Relaxed crystal structures

SrPt2Si2 (P4/nmm), relaxed in r2SCAN:
{"group": "P4/nmm", "origin": 2, "cell": {"a": 4.297, "c": 9.926}, "sites": [["Sr", "2c", 0.25, 0.25, 0.2548], ["Pt", "2a", 0.75, 0.25, 0], ["Pt", "2c", 0.25, 0.25, 0.622], ["Si", "2b", 0.75, 0.25, 0.5], ["Si", "2c", 0.25, 0.25, 0.8736]]}

BaIr2Si2 (I4/mmm), relaxed in r2SCAN:
{"group": "I4/mmm", "cell": {"a": 4.119, "c": 12.089}, "sites": [["Ba", "2a", 0, 0, 0], ["Ir", "4d", 0, 0.5, 0.25], ["Si", "4e", 0, 0, 0.3472]]}

BaIr2GeSi (P4/nmm), relaxed in r2SCAN:
{"group": "P4/nmm", "origin": 2, "cell": {"a": 4.153, "c": 12.109}, "sites": [["Ba", "2c", 0.25, 0.25, 0.2492], ["Ir", "2a", 0.75, 0.25, 0], ["Ir", "2b", 0.75, 0.25, 0.5], ["Ge", "2c", 0.25, 0.25, 0.6064], ["Si", "2c", 0.25, 0.25, 0.9043]]}

Li2SrRuSi (P4/nmm), relaxed in r2SCAN:
{"group": "P4/nmm", "origin": 2, "cell": {"a": 4.302, "c": 12.231}, "sites": [["Ru", "2a", 0.75, 0.25, 0], ["Li", "2b", 0.75, 0.25, 0.5], ["Sr", "2c", 0.25, 0.25, 0.1961], ["Si", "2c", 0.25, 0.25, 0.9155], ["Li", "2c", 0.25, 0.25, 0.6717]]}

NaLiSrRuSi (P4/nmm), relaxed in r2SCAN:
{"group": "P4/nmm", "origin": 2, "cell": {"a": 4.267, "c": 14.652}, "sites": [["Ru", "2a", 0.75, 0.25, 0], ["Li", "2b", 0.75, 0.25, 0.5], ["Sr", "2c", 0.25, 0.25, 0.1638], ["Si", "2c", 0.25, 0.25, 0.928], ["Na", "2c", 0.25, 0.25, 0.6698]]}

Li2BaRuSi (P4/nmm), relaxed in r2SCAN:
{"group": "P4/nmm", "origin": 2, "cell": {"a": 4.33, "c": 13.278}, "sites": [["Ru", "2a", 0.75, 0.25, 0], ["Li", "2b", 0.75, 0.25, 0.5], ["Ba", "2c", 0.25, 0.25, 0.1943], ["Si", "2c", 0.25, 0.25, 0.9238], ["Li", "2c", 0.25, 0.25, 0.6595]]}

Li2SrOsSi (P4/nmm), relaxed in r2SCAN:
{"group": "P4/nmm", "origin": 2, "cell": {"a": 4.287, "c": 12.351}, "sites": [["Os", "2a", 0.75, 0.25, 0], ["Li", "2b", 0.75, 0.25, 0.5], ["Sr", "2c", 0.25, 0.25, 0.1967], ["Si", "2c", 0.25, 0.25, 0.9129], ["Li", "2c", 0.25, 0.25, 0.6706]]}

LiBaMgRuSi (P4/nmm), relaxed in r2SCAN:
{"group": "P4/nmm", "origin": 2, "cell": {"a": 4.366, "c": 12.458}, "sites": [["Ru", "2a", 0.75, 0.25, 0], ["Mg", "2b", 0.75, 0.25, 0.5], ["Ba", "2c", 0.25, 0.25, 0.2049], ["Si", "2c", 0.25, 0.25, 0.9191], ["Li", "2c", 0.25, 0.25, 0.6686]]}

Li2CaRuSi (P4/nmm), relaxed in r2SCAN:
{"group": "P4/nmm", "origin": 2, "cell": {"a": 4.244, "c": 11.792}, "sites": [["Ru", "2a", 0.75, 0.25, 0], ["Li", "2b", 0.75, 0.25, 0.5], ["Ca", "2c", 0.25, 0.25, 0.1887], ["Si", "2c", 0.25, 0.25, 0.9098], ["Li", "2c", 0.25, 0.25, 0.6768]]}

SrRuSi (P4/nmm), relaxed in r2SCAN:
{"group": "P4/nmm", "origin": 2, "cell": {"a": 4.251, "c": 8.474}, "sites": [["Ru", "2a", 0.75, 0.25, 0], ["Sr", "2c", 0.25, 0.25, 0.29], ["Si", "2c", 0.25, 0.25, 0.8775]]}

Li2SrRuSi (P4/nmm), relaxed in r2SCAN:
{"group": "P4/nmm", "origin": 2, "cell": {"a": 4.273, "c": 25.299}, "sites": [["Sr", "2c", 0.25, 0.25, 0.0686], ["Sr", "2c", 0.25, 0.25, 0.7396], ["Ru", "4f", 0.75, 0.25, 0.1646], ["Si", "2c", 0.25, 0.25, 0.8764], ["Si", "2c", 0.25, 0.25, 0.2062], ["Li", "2c", 0.25, 0.25, 0.3262], ["Li", "4f", 0.75, 0.25, 0.4082], ["Li", "2c", 0.25, 0.25, 0.4981]]}

Li2SrRuSi (Cmcm), relaxed in r2SCAN:
{"group": "Cmcm", "cell": {"a": 4.24, "b": 27.686, "c": 4.234}, "sites": [["Ru", "4c", 0, 0.25, 0.25], ["Sr", "4c", 0, 0.8405, 0.25], ["Si", "4c", 0, 0.7129, 0.25], ["Li", "4c", 0, 0.4571, 0.25], ["Li", "4c", 0, 0.0409, 0.25]]}
